Relaxed surfaces of HfZrO4 (Pmma)

Miller indices refer to the conventional cell with roughly a = 4.0 Å, b = 4.0 Å, c = 10.6 Å. A slab's termination, or an adsorbate's site, needn't be the most stable one. Unless it was free, the lattice is the bulk crystal's, which may come from another functional.

A (011) slab (4 Hf, 16 O and 4 Zr atoms), relaxed in r2SCAN:
24
Lattice="4.0027 0 0 0 11.3521 0 0 0 21.2132" pbc="T T F"
O 1.001 10.058 7.546
O 3.002 4.333 7.571
O 1.001 2.07 8.333
O 3.002 7.742 8.277
Hf 3.002 2.629 8.517
Zr 1.001 8.342 8.468
O 3.002 0.512 8.943
Hf 1.001 0.031 9.021
Zr 3.002 5.694 9.01
O 1.001 6.202 8.96
O 3.002 3.732 10.111
O 1.001 9.47 10.081
O 1.001 0.502 11.102
O 3.002 6.116 11.132
Hf 3.002 4.202 12.192
Zr 1.001 9.892 12.204
O 1.001 3.722 12.27
O 3.002 9.384 12.254
Hf 1.001 1.605 12.696
Zr 3.002 7.244 12.745
O 3.002 2.164 12.88
O 1.001 7.844 12.936
O 1.001 11.253 13.642
O 3.002 5.528 13.667

A (011) slab with F added as an adsorbate (1 F, 8 Hf, 32 O and 8 Zr atoms, net moment 1 μB), relaxed in r2SCAN with the first 24 atoms held:
49
Lattice="8.0053 0 0 0 11.3521 0 0 0 21.2132" pbc="T T F"
O 3.002 4.333 6.321
O 7.005 4.333 6.321
O 1.001 10.058 6.296
O 5.003 10.058 6.296
O 3.002 7.742 7.027
O 7.005 7.742 7.027
O 1.001 2.07 7.083
O 5.003 2.07 7.083
Zr 1.001 8.342 7.218
Zr 5.003 8.342 7.218
Hf 3.002 2.629 7.267
Hf 7.005 2.629 7.267
O 3.002 0.512 7.693
O 7.005 0.512 7.693
O 1.001 6.202 7.71
O 5.003 6.202 7.71
Hf 1.001 0.031 7.771
Hf 5.003 0.031 7.771
Zr 3.002 5.694 7.76
Zr 7.005 5.694 7.76
O 1.001 9.47 8.831
O 5.003 9.47 8.831
O 3.002 3.732 8.861
O 7.005 3.732 8.861
O 1.013 0.488 9.848
O 4.992 0.488 9.848
O 7.006 6.093 9.873
O 3.005 6.201 9.923
Hf 7.006 4.171 10.944
O 1.002 3.688 10.992
O 5.003 3.688 10.993
Hf 3.003 4.141 10.973
O 7.005 9.342 10.979
Zr 1.011 9.838 10.952
Zr 4.994 9.838 10.952
O 3.003 9.333 11.063
Hf 0.995 1.562 11.457
Hf 5.01 1.562 11.457
Zr 7.005 7.214 11.503
O 7.005 2.136 11.633
O 3.003 2.138 11.655
O 0.985 7.802 11.69
O 5.021 7.801 11.689
Zr 3.002 7.379 12.112
O 2.999 5.429 12.429
O 7.006 5.484 12.412
O 0.985 11.208 12.381
O 5.021 11.208 12.381
F 3.003 8.055 13.89

A (011) slab with F added as an adsorbate (1 F, 8 Hf, 32 O and 8 Zr atoms, net moment 1 μB), relaxed in r2SCAN with the first 24 atoms held:
49
Lattice="8.0053 0 0 0 11.3521 0 0 0 21.2132" pbc="T T F"
O 3.002 4.333 6.321
O 7.005 4.333 6.321
O 1.001 10.058 6.296
O 5.003 10.058 6.296
O 3.002 7.742 7.027
O 7.005 7.742 7.027
O 1.001 2.07 7.083
O 5.003 2.07 7.083
Zr 1.001 8.342 7.218
Zr 5.003 8.342 7.218
Hf 3.002 2.629 7.267
Hf 7.005 2.629 7.267
O 3.002 0.512 7.693
O 7.005 0.512 7.693
O 1.001 6.202 7.71
O 5.003 6.202 7.71
Hf 1.001 0.031 7.771
Hf 5.003 0.031 7.771
Zr 3.002 5.694 7.76
Zr 7.005 5.694 7.76
O 1.001 9.47 8.831
O 5.003 9.47 8.831
O 3.002 3.732 8.861
O 7.005 3.732 8.861
O 1.002 0.476 9.845
O 5.009 0.596 9.898
O 3.013 6.091 9.882
O 6.995 6.091 9.882
Hf 3.013 4.142 10.939
Hf 6.997 4.142 10.938
O 1.002 3.668 10.995
O 3.002 9.327 10.96
O 7.008 9.329 10.964
Zr 1.003 9.846 10.954
Zr 5.005 9.806 10.982
O 5.005 3.67 11.063
Hf 1.002 1.562 11.456
Zr 2.995 7.188 11.513
Zr 7.014 7.188 11.514
O 2.99 2.112 11.632
O 7.019 2.111 11.631
O 1.002 7.805 11.7
O 5.005 7.801 11.718
Hf 5.005 1.718 12.033
O 2.979 5.471 12.41
O 7.03 5.471 12.41
O 4.996 11.124 12.396
O 1.002 11.194 12.386
F 5.007 2.351 13.818

A (011) slab with F added as an adsorbate (1 F, 8 Hf, 32 O and 8 Zr atoms, net moment 1 μB), relaxed in r2SCAN with the first 24 atoms held:
49
Lattice="8.0053 0 0 0 11.3521 0 0 0 21.2132" pbc="T T F"
O 3.002 4.333 6.321
O 7.005 4.333 6.321
O 1.001 10.058 6.296
O 5.003 10.058 6.296
O 3.002 7.742 7.027
O 7.005 7.742 7.027
O 1.001 2.07 7.083
O 5.003 2.07 7.083
Zr 1.001 8.342 7.218
Zr 5.003 8.342 7.218
Hf 3.002 2.629 7.267
Hf 7.005 2.629 7.267
O 3.002 0.512 7.693
O 7.005 0.512 7.693
O 1.001 6.202 7.71
O 5.003 6.202 7.71
Hf 1.001 0.031 7.771
Hf 5.003 0.031 7.771
Zr 3.002 5.694 7.76
Zr 7.005 5.694 7.76
O 1.001 9.47 8.831
O 5.003 9.47 8.831
O 3.002 3.732 8.861
O 7.005 3.732 8.861
O 0.829 0.577 9.835
O 5.172 0.575 9.836
O 7.004 6.096 9.849
O 3.001 6.081 9.893
F 2.999 10.71 10.06
Hf 3.002 4.17 10.922
Hf 7.004 4.223 10.925
O 0.991 3.737 11.01
O 5.012 3.738 11.011
Zr 1.24 9.929 10.96
Zr 4.763 9.928 10.959
O 7.003 9.603 11.13
Hf 0.96 1.629 11.424
Hf 5.043 1.629 11.424
Zr 7.003 7.267 11.407
O 0.981 7.822 11.353
O 5.022 7.823 11.351
Zr 2.999 7.168 11.547
O 3.002 2.14 11.581
O 7.004 2.232 11.713
O 3.001 9.226 11.864
O 7.004 5.614 12.388
O 0.965 11.261 12.392
O 5.04 11.26 12.392
O 3 5.466 12.46

A (011) slab (8 Hf, 32 O and 8 Zr atoms), relaxed in r2SCAN with the first 24 atoms held:
48
Lattice="8.0053 0 0 0 11.3521 0 0 0 21.2132" pbc="T T F"
O 3.002 4.333 6.321
O 7.005 4.333 6.321
O 1.001 10.058 6.296
O 5.003 10.058 6.296
O 3.002 7.742 7.027
O 7.005 7.742 7.027
O 1.001 2.07 7.083
O 5.003 2.07 7.083
Zr 1.001 8.342 7.218
Zr 5.003 8.342 7.218
Hf 3.002 2.629 7.267
Hf 7.005 2.629 7.267
O 3.002 0.512 7.693
O 7.005 0.512 7.693
O 1.001 6.202 7.71
O 5.003 6.202 7.71
Hf 1.001 0.031 7.771
Hf 5.003 0.031 7.771
Zr 3.002 5.694 7.76
Zr 7.005 5.694 7.76
O 1.001 9.47 8.831
O 5.003 9.47 8.831
O 3.002 3.732 8.861
O 7.005 3.732 8.861
O 1.001 0.502 9.853
O 5.003 0.502 9.854
O 3.002 6.115 9.883
O 7.004 6.115 9.883
Hf 3.002 4.2 10.942
Hf 7.005 4.2 10.942
O 1.001 3.718 11.016
O 5.003 3.719 11.019
O 3.002 9.38 11.004
O 7.004 9.38 11.004
Zr 1.001 9.889 10.954
Zr 5.003 9.89 10.954
Hf 1 1.603 11.449
Hf 5.003 1.603 11.45
Zr 3.002 7.242 11.497
Zr 7.005 7.242 11.497
O 3.002 2.163 11.636
O 7.005 2.163 11.636
O 1.001 7.842 11.689
O 5.003 7.842 11.69
O 3 5.524 12.418
O 7.006 5.524 12.418
O 1.001 11.248 12.394
O 5.003 11.249 12.395

A (011) slab (8 Hf, 32 O and 8 Zr atoms), relaxed in HSE06+D4 with the first 24 atoms held:
48
Lattice="8.0053 0 0 0 11.3521 0 0 0 21.2132" pbc="T T F"
O 3.002 4.333 6.321
O 7.005 4.333 6.321
O 1.001 10.058 6.296
O 5.003 10.058 6.296
O 3.002 7.742 7.027
O 7.005 7.742 7.027
O 1.001 2.07 7.083
O 5.003 2.07 7.083
Zr 1.001 8.342 7.218
Zr 5.003 8.342 7.218
Hf 3.002 2.629 7.267
Hf 7.005 2.629 7.267
O 3.002 0.512 7.693
O 7.005 0.512 7.693
O 1.001 6.202 7.71
O 5.003 6.202 7.71
Hf 1.001 0.031 7.771
Hf 5.003 0.031 7.771
Zr 3.002 5.694 7.76
Zr 7.005 5.694 7.76
O 1.001 9.47 8.831
O 5.003 9.47 8.831
O 3.002 3.732 8.861
O 7.005 3.732 8.861
O 1.001 0.491 9.844
O 5.003 0.491 9.844
O 3.002 6.112 9.858
O 7.005 6.112 9.858
Hf 3.002 4.205 10.929
Hf 7.005 4.205 10.929
Zr 1.001 9.89 10.937
Zr 5.003 9.89 10.937
O 1.001 3.719 11.017
O 5.003 3.719 11.017
O 3.002 9.385 10.998
O 7.005 9.385 10.998
Hf 1.001 1.602 11.431
Hf 5.003 1.602 11.431
Zr 3.002 7.255 11.448
Zr 7.005 7.255 11.448
O 3.002 2.166 11.604
O 7.005 2.166 11.604
O 1.001 7.842 11.619
O 5.003 7.842 11.619
O 3.002 5.557 12.381
O 7.005 5.557 12.381
O 1.001 11.248 12.366
O 5.003 11.248 12.366

A (011) slab with F added as an adsorbate (1 F, 8 Hf, 32 O and 8 Zr atoms, net moment 1 μB), relaxed in HSE06+D4 with the first 24 atoms held:
49
Lattice="8.0053 0 0 0 11.3521 0 0 0 21.2132" pbc="T T F"
O 3.002 4.333 6.321
O 7.005 4.333 6.321
O 1.001 10.058 6.296
O 5.003 10.058 6.296
O 3.002 7.742 7.027
O 7.005 7.742 7.027
O 1.001 2.07 7.083
O 5.003 2.07 7.083
Zr 1.001 8.342 7.218
Zr 5.003 8.342 7.218
Hf 3.002 2.629 7.267
Hf 7.005 2.629 7.267
O 3.002 0.512 7.693
O 7.005 0.512 7.693
O 1.001 6.202 7.71
O 5.003 6.202 7.71
Hf 1.001 0.031 7.771
Hf 5.003 0.031 7.771
Zr 3.002 5.694 7.76
Zr 7.005 5.694 7.76
O 1.001 9.47 8.831
O 5.003 9.47 8.831
O 3.002 3.732 8.861
O 7.005 3.732 8.861
O 1.001 0.468 9.843
O 5.005 0.613 9.887
O 3.015 6.087 9.86
O 6.992 6.087 9.86
Hf 3.01 4.135 10.93
Hf 6.997 4.135 10.93
Zr 1.001 9.839 10.937
O 1.001 3.655 10.982
O 3.001 9.321 10.957
O 7.007 9.322 10.958
Zr 5.004 9.786 10.975
O 5.004 3.659 11.07
Hf 1.001 1.558 11.454
Zr 2.991 7.189 11.472
Zr 7.016 7.189 11.472
O 2.988 2.116 11.639
O 7.019 2.115 11.64
O 1.001 7.798 11.639
O 5.004 7.793 11.668
Hf 5.004 1.726 12.056
O 2.975 5.489 12.377
O 7.032 5.489 12.377
O 5.002 11.123 12.353
O 1.001 11.179 12.363
F 5.004 2.334 13.849

A (011) slab with F added as an adsorbate (1 F, 8 Hf, 32 O and 8 Zr atoms, net moment 1 μB), relaxed in HSE06+D4 with the first 24 atoms held:
49
Lattice="8.0053 0 0 0 11.3521 0 0 0 21.2132" pbc="T T F"
O 3.002 4.333 6.321
O 7.005 4.333 6.321
O 1.001 10.058 6.296
O 5.003 10.058 6.296
O 3.002 7.742 7.027
O 7.005 7.742 7.027
O 1.001 2.07 7.083
O 5.003 2.07 7.083
Zr 1.001 8.342 7.218
Zr 5.003 8.342 7.218
Hf 3.002 2.629 7.267
Hf 7.005 2.629 7.267
O 3.002 0.512 7.693
O 7.005 0.512 7.693
O 1.001 6.202 7.71
O 5.003 6.202 7.71
Hf 1.001 0.031 7.771
Hf 5.003 0.031 7.771
Zr 3.002 5.694 7.76
Zr 7.005 5.694 7.76
O 1.001 9.47 8.831
O 5.003 9.47 8.831
O 3.002 3.732 8.861
O 7.005 3.732 8.861
O 1.015 0.471 9.844
O 4.989 0.471 9.844
O 7.005 6.087 9.86
O 3.003 6.218 9.899
Hf 7.005 4.16 10.931
Zr 1.008 9.818 10.937
Zr 4.996 9.818 10.937
O 1.001 3.662 10.986
O 5.003 3.662 10.986
Hf 3.002 4.112 10.969
O 7.005 9.321 10.959
O 3.002 9.32 11.062
Hf 0.991 1.542 11.451
Hf 5.013 1.542 11.451
Zr 7.005 7.21 11.479
O 3.002 2.123 11.649
O 7.005 2.122 11.614
O 0.984 7.796 11.669
O 5.02 7.796 11.669
Zr 3.002 7.39 12.111
O 3.002 5.444 12.377
O 7.005 5.489 12.384
O 0.976 11.182 12.358
O 5.028 11.182 12.357
F 3.002 8.033 13.894
